Relaxed structures: amorphous Si80Ta20 oxynitride with 33% N

A learned potential made each cell by melting and quenching, and set its density. DFT then relaxed only the atoms.

A cell of the glass (N18O36Si24Ta6), relaxed in r2SCAN:
84
Lattice="10.4938 0 0 0 10.4938 0 0 0 10.4938" pbc="T T T"
O 9.907 2.754 0.15
O 4.513 2.661 0.428
N 9.301 4.959 0.438
O 1.932 1.724 0.498
Ta 0.16 1.004 0.637
O 0.16 7.281 0.616
Si 9.177 6.592 0.746
Ta 4.597 6.443 0.794
N 6.174 5.378 1.126
Si 3.102 2.532 1.236
O 2.521 4.029 1.66
O 0.66 10.049 1.783
Ta 9.373 3.522 1.982
O 9.935 1.758 2.307
O 8.563 6.421 2.341
O 3.498 1.704 2.546
Si 7.15 5.365 2.505
O 4.124 7.126 2.475
N 7.682 3.793 3.06
N 0.087 4.478 3.105
Si 1.827 4.532 3.072
Si 0.925 9.499 3.285
N 1.795 6.209 3.397
O 2.402 8.853 3.386
O 10.345 8.275 3.498
Si 2.996 7.374 3.6
O 6.336 6.034 3.727
Ta 10.268 6.434 3.918
Si 3.808 2.244 4.045
O 5.395 2.63 3.998
N 2.621 3.561 4.222
O 0.842 0.137 4.444
Si 6.898 3.009 4.505
O 3.336 0.934 4.932
O 7.571 1.609 5.044
O 3.764 7.323 5.024
Si 6.962 5.781 5.196
N 8.578 6.273 5.188
Si 1.868 0.661 5.613
O 0.451 6.573 5.686
N 6.955 4.152 5.794
O 7.029 9.507 5.846
Si 2.416 3.485 5.901
O 4.011 3.118 6.143
Si 7.143 0.628 6.281
N 1.416 2.161 6.376
N 5.803 6.204 6.418
Si 4.38 7.067 6.453
Si 9.56 6.477 6.578
O 1.924 9.969 6.746
O 2.003 4.806 6.757
O 5.757 1.195 6.926
O 9.258 8.005 7.066
Si 7.983 8.989 7.109
Si 6.274 4.75 7.32
N 8.41 0.121 7.422
Si 4.575 2.246 7.452
N 9.787 5.261 7.776
N 3.637 7.488 7.777
Si 0.977 4.935 8.03
Si 1.708 2.1 8.125
O 6.987 8.243 8.128
N 5.464 3.544 8.17
O 9.028 2.415 8.293
N 3.295 1.765 8.35
Si 1.822 9.914 8.374
Si 9.416 0.851 8.568
N 0.721 0.776 8.745
O 1.049 3.487 8.747
N 7.075 5.435 8.763
O 0.955 8.639 8.966
O 1.43 6.022 9.115
O 3.277 9.725 9.129
Si 3.907 8.221 9.208
Ta 8.836 4.042 9.273
Si 6.889 7.137 9.296
Si 1.295 7.385 9.927
N 5.379 7.701 10.01
O 9.191 0.263 10.09
Ta 5.64 3.896 10.098
O 4.06 5.138 10.103
O 7.363 3.165 10.286
O 8.097 7.404 10.37
O 2.852 7.608 10.463

A cell of the glass (N18O36Si24Ta6), relaxed in r2SCAN:
84
Lattice="10.4938 0 0 0 10.4938 0 0 0 10.4938" pbc="T T T"
O 4.519 6.453 0.118
O 8.267 9.271 0.425
Si 5.028 7.931 0.466
O 8.569 1.364 0.658
Si 4.815 2.085 0.711
O 9.831 3.947 0.716
O 7.048 5.253 0.661
Si 2.933 10.098 0.797
N 3.948 3.459 0.858
Ta 3.273 5.102 0.85
O 9.301 7.048 1.001
O 3.754 8.732 1.043
O 3.958 0.786 1.154
O 6.145 2.247 1.632
N 6.34 7.753 1.65
O 1.657 10.115 1.809
Si 7.557 1.598 1.948
Si 7.456 9.022 1.854
O 0.676 2.048 2.023
Si 6.566 6.019 2.09
Si 10.053 3.19 2.171
O 7.13 0.03 2.324
N 2.381 5.444 2.584
Si 9.227 6.927 2.604
Si 0.946 0.65 2.815
N 8.477 2.776 2.765
N 5.26 5.281 2.784
O 8.595 8.486 3.019
N 8.011 5.811 3.06
O 9.951 0.132 3.241
N 10.247 4.347 3.425
O 0.139 6.94 3.355
Si 1.024 5.553 3.556
Si 8.465 4.241 3.739
O 3.091 3.201 3.922
Ta 3.941 4.984 4.04
O 1.835 0.862 4.134
Si 9.127 9.719 4.285
Si 2.348 2.189 4.907
O 3.934 6.723 4.93
O 7.542 3.853 5.012
N 7.688 10.183 4.964
N 1.658 5.515 5.189
O 10.119 9.162 5.395
O 0.989 2.886 5.547
O 1.938 8.268 5.706
N 4.846 4.174 5.763
Si 2.652 6.824 5.913
O 7.751 7.563 5.931
Si 7.134 9.045 5.941
O 3.434 1.767 6.046
O 9.66 5.169 6.036
Si 0.684 4.401 6.088
Si 6.476 3.991 6.258
Si 0.685 8.799 6.579
Si 4.347 2.886 6.821
O 6.068 9.276 7.114
N 6.037 2.555 7.216
O 7.189 5.155 7.196
Ta 8.702 6.367 7.156
O 1.145 10.139 7.401
N 2.802 6.625 7.575
N 10.439 7.568 7.595
N 0.931 4.372 7.727
O 3.429 3.215 8.127
Ta 1.386 6.163 8.602
O 7.956 8.191 8.554
Si 6.722 9.273 8.626
Si 6.627 1.942 8.695
Si 1.924 3.42 8.742
Si 1.117 0.269 8.914
N 7.412 0.362 8.884
O 1.232 1.916 8.97
N 9.159 5.941 9.069
O 7.753 3.069 9.191
N 10.156 10.064 9.569
O 5.378 1.812 9.7
O 5.62 8.808 9.709
Ta 9.709 7.974 9.767
O 2.385 10.207 9.771
N 1.983 4.71 9.925
Si 8.669 0.192 10.055
Ta 8.423 4.55 10.138
O 0.978 7.514 10.05

A cell of the glass (N18O36Si24Ta6), relaxed in r2SCAN:
84
Lattice="10.4938 0 0 0 10.4938 0 0 0 10.4938" pbc="T T T"
O 6.394 4.192 0.024
N 9.049 4.502 0.015
O 3.088 4.34 0.248
Si 7.525 8.49 0.25
O 0.799 5.946 0.36
Si 4.727 7.788 0.361
N 4.06 0.505 0.711
Si 2.733 9.871 0.719
O 6.012 8.7 0.831
O 3.289 8.374 0.892
N 4.799 6.277 1.093
N 9.409 0.901 1.289
Si 5.98 5.068 1.343
Si 7.89 1.806 1.404
O 8.49 8.108 1.52
Si 3.623 5.108 1.561
Si 8.713 4.587 1.677
O 1.536 10.279 1.722
O 6.568 1.062 1.928
O 7.4 5.507 2.01
Si 0.798 5.986 1.965
Si 4.982 0.723 2.154
O 4.849 4.199 2.203
O 8.212 3.143 2.258
O 10.086 4.959 2.449
O 2.299 5.526 2.455
O 0.351 7.443 2.456
Ta 0.158 0.535 2.721
Si 9.392 8.065 2.87
O 4.753 9.925 3.172
O 4.356 1.772 3.272
O 9.714 9.579 3.42
N 0.232 2.102 3.957
O 8.774 7.22 4.09
O 2.025 0.156 4.327
Ta 4.077 0.43 4.697
N 2.179 7.89 4.737
O 7.977 2.421 5.015
Ta 9.569 3.552 5.116
N 0.192 5.389 5.073
O 3.489 5.014 5.25
Ta 1.947 6.21 5.415
Si 9.256 6.356 5.403
Ta 1.158 1.316 5.543
N 8.248 5.026 5.756
N 5.738 0.68 5.854
N 3 2.112 5.897
O 10.033 0.293 6.094
Si 6.849 1.958 6.12
N 3.917 9.455 6.158
Si 2.416 8.655 6.26
Ta 3.994 3.669 6.425
N 5.947 3.409 6.464
N 10.303 2.707 6.619
O 9.616 7.438 6.583
Si 6.986 4.812 6.943
O 1.587 9.959 7.047
Si 5.255 10.001 7.073
Si 9.462 1.279 7.241
N 1.833 7.227 7.153
O 7.851 1.399 7.332
N 6.084 6.084 7.403
O 6.307 8.861 7.51
Si 0.232 7.278 7.782
O 3.185 4.406 7.985
O 7.802 4.036 8.183
Si 6.155 7.422 8.335
O 4.811 0.322 8.442
O 10.284 5.902 8.487
Si 0.93 9.982 8.589
N 10.124 0.685 8.754
O 0.21 8.54 8.819
O 3.227 2.25 9.185
O 4.774 7.702 9.24
Si 2.612 3.719 9.35
O 0.992 3.76 9.387
Si 3.706 0.761 9.516
O 7.356 7.407 9.539
N 2.278 10.244 9.602
Si 7.733 3.68 9.722
Si 0.01 5.004 9.788
Si 8.981 0.692 10.044
O 8.129 9.82 10.059
N 7.885 2.029 10.173

A cell of the glass (N16O35Si22Ta6), relaxed in r2SCAN:
79
Lattice="10.2779 0 0 0 10.2779 0 0 0 10.2779" pbc="T T T"
Ta 5.695 4.003 0.068
O 1.773 5.658 0.131
O 7.6 4.411 0.457
O 6.435 6.563 0.734
O 2.122 9.393 0.747
O 0.308 2.94 1.03
Si 3.74 9.045 1.026
O 2.739 1.793 1.119
N 4.035 7.347 1.217
Si 2.098 0.429 1.735
N 4.942 3.982 1.822
Ta 4.49 1.943 2.006
Ta 7.484 10.096 1.963
Si 5.723 7.19 2.063
O 8.613 1.575 2.26
N 6.281 8.728 2.319
O 9.162 9.123 2.289
O 3.651 10.164 2.333
O 6.084 1.103 2.431
Si 10.063 2.219 2.407
N 0.768 0.775 2.732
N 6.155 6.109 3.422
Si 10.062 9.795 3.456
O 0.013 3.338 3.581
Ta 4.893 4.473 3.712
N 3.918 2.559 3.778
O 8.746 5.287 4.289
O 3.541 5.607 4.35
O 0.812 8.842 4.289
Si 7.47 6.276 4.604
O 8.89 10.227 4.565
Si 10.13 4.52 4.69
O 1.027 5.666 4.679
O 2.869 0.063 4.885
O 6.177 3.678 4.851
O 7.992 7.795 4.868
Si 3.441 1.583 5.125
Si 2.398 6.054 5.456
Si 1.858 9.212 5.489
Si 8.029 9.255 5.591
O 6.479 9.727 5.731
O 4.747 1.347 6.05
O 2.329 2.398 5.955
N 2.508 7.694 6.058
N 7.04 5.733 6.193
N 0.083 3.843 6.277
Si 6.585 4.083 6.37
Si 5.393 0.062 6.756
N 2.663 4.991 6.809
O 1.161 9.978 6.756
Si 1.712 3.547 6.907
O 7.751 3.155 6.972
N 8.787 9.373 7.113
O 4.253 9.292 7.248
O 5.246 3.944 7.313
N 4.745 6.595 7.273
Si 9.306 3.173 7.43
Si 3.597 7.832 7.436
Si 6.412 6.591 7.514
Si 10.109 0.051 7.593
O 9.745 1.627 7.677
Si 4.111 5.062 7.749
O 6.092 0.592 8.105
O 6.906 8.013 8.055
N 1.749 3.188 8.571
O 6.838 5.542 8.739
O 9.487 4.101 8.801
O 2.981 7.532 8.942
Ta 8.374 8.829 9.056
O 10.076 9.717 9.129
N 4.168 5.077 9.482
Si 5.868 0.537 9.695
O 8.751 7.062 9.847
Ta 0.81 4.04 9.86
Si 7.623 5.93 10.133
N 5.501 2.144 10.219
Si 3.244 6.399 10.155
O 4.656 9.832 10.195
N 7.352 10.059 10.234

A cell of the glass (N17O33Si23Ta5), relaxed in r2SCAN:
78
Lattice="10.242 0 0 0 10.242 0 0 0 10.242" pbc="T T T"
O 0.183 0.701 0.541
O 5.577 0.063 0.61
Si 8.804 0.76 0.606
Si 1.677 1.254 0.559
O 7.956 6.979 0.584
O 3.737 8.154 0.558
O 0.211 4.509 0.97
Ta 3.788 9.989 1.103
O 4.21 3.965 1.178
O 0.029 7.798 1.166
Si 4.253 7.59 1.998
O 5.865 7.719 1.99
N 2.49 1.088 2.066
Si 7.365 7.137 2.064
N 8.313 0.812 2.262
O 3.685 6.197 2.446
Si 0.524 4.323 2.593
Si 3.704 4.586 2.574
O 7.226 5.598 2.603
O 2.136 4.269 2.8
Si 10.083 7.441 2.758
N 3.672 8.969 2.896
N 8.468 8.126 3.054
N 0.238 2.633 3.213
N 10.048 5.731 3.405
Si 1.773 1.676 3.491
Si 8.86 1.958 3.459
Si 8.015 9.781 3.488
O 1.082 8.129 3.562
O 7.741 3.12 3.743
N 4.693 4.111 3.895
Si 2.367 9 4.045
Ta 6.615 4.755 4.137
O 6.501 9.603 4.063
O 1.57 0.243 4.395
O 2.811 2.418 4.537
O 5.692 6.6 4.463
N 8.951 0.59 4.638
Ta 5.251 8.344 4.938
Si 9.606 5.605 5.133
O 3.26 8.513 5.302
N 7.97 5.218 5.529
Ta 4.01 3.367 5.635
O 0.208 4.334 5.702
O 9.947 6.951 5.94
Ta 10.194 0.59 6.152
O 5.759 4.276 6.171
O 4.798 1.796 6.512
O 1.139 2.047 6.45
N 5.81 8.309 6.633
N 2.689 4.343 6.783
O 0.473 9.193 6.795
Si 1.063 3.638 6.878
Si 7.126 4.817 6.964
Si 0.284 7.587 7.352
O 9.124 1.364 7.509
O 1.745 6.853 7.486
O 7.694 3.55 7.823
Si 2.835 5.763 7.936
O 6.794 6.046 7.929
Si 5.705 7.271 7.933
O 4.289 6.446 7.981
Si 5.198 1.743 8.078
O 6.203 0.549 8.438
N 0.136 3.689 8.399
Si 8.922 2.695 8.466
N 9.635 7.536 8.694
N 4.588 2.835 9.041
O 5.975 8.219 9.235
N 2.498 4.995 9.428
Si 6.536 9.672 9.637
Si 1.045 4.116 9.834
O 2.621 0.202 9.939
O 8.497 2.132 9.944
Si 3.488 3.609 9.988
N 8.176 9.571 10.145
N 1.989 2.768 10.237
Si 9.109 7.956 10.16

A cell of the glass (N18O36Si24Ta6), relaxed in r2SCAN:
84
Lattice="10.4938 0 0 0 10.4938 0 0 0 10.4938" pbc="T T T"
O 2.831 6.275 0.275
O 5.222 1.172 0.435
O 9.191 1.925 0.431
N 1.466 2.696 0.418
O 8.681 6.857 0.419
O 5.549 7.178 0.54
Ta 6.969 1.706 0.605
O 0.823 8.332 0.63
Si 9.286 0.342 1.009
N 2.982 0.271 1.332
O 6.695 3.324 1.545
Ta 1.92 7.075 1.526
O 0.424 5.815 1.552
N 7.701 0.317 1.801
Si 9.382 6.268 1.784
O 0.083 0.28 1.966
Ta 1.413 1.702 2.027
O 8.523 4.942 2.121
Si 5.325 7.266 2.156
Si 7.053 4.53 2.608
N 3.708 7.644 2.573
O 6.346 8.479 2.626
Si 3.77 0.554 2.8
N 5.853 5.766 2.866
O 5.364 0.371 3.129
N 3.029 2.076 3.136
O 0.459 2.907 3.149
O 9.352 7.241 3.102
Si 6.763 9.966 3.066
N 1.426 7.652 3.771
O 3.039 10.038 3.904
Si 2.958 8.281 3.972
N 6.932 4.031 4.263
O 0.132 5.34 4.341
Si 10.478 6.977 4.306
O 4.164 4.207 4.449
Si 5.532 5.076 4.441
Si 0.3 3.76 4.534
O 7.461 9.923 4.532
Si 3.245 2.882 4.636
O 9.443 3.218 5.252
N 1.792 3.502 5.416
O 3.82 8.397 5.361
O 3.99 1.725 5.478
Si 7.825 3.182 5.455
O 7.426 1.652 5.694
O 5.424 6.11 5.703
O 9.836 7.362 5.795
Ta 3.971 10.308 5.862
Si 7.188 0.088 6.049
O 2.792 6.45 6.551
N 5.635 10.233 6.582
O 7.435 3.943 6.822
O 2.427 0.031 6.949
Ta 2.073 4.691 7.002
Si 4.363 6.196 6.957
O 0.374 5.521 7.242
Si 9.801 6.747 7.315
O 8.232 10.142 7.278
N 4.034 4.55 7.525
N 8.306 6.165 8.075
Si 7.752 4.588 8.236
Si 1.902 0.475 8.385
O 0.444 1.291 8.402
N 4.929 6.673 8.557
N 9.952 7.837 8.647
N 1.626 3.669 8.668
O 8.983 3.729 8.94
Si 7.972 9.995 8.9
Si 4.836 4.899 9
O 1.555 9.595 9.129
O 6.42 4.438 9.181
N 3.14 1.31 9.251
N 7.138 8.503 9.275
O 7.278 0.911 9.369
Ta 0.033 2.792 9.445
Si 8.425 7.318 9.365
Si 5.485 7.982 9.613
Si 2.771 2.959 9.746
Si 0.231 8.894 9.72
O 4.528 9.343 9.803
O 4.059 3.896 10.083
N 9.371 9.914 10.054
Si 3.927 0.264 10.41
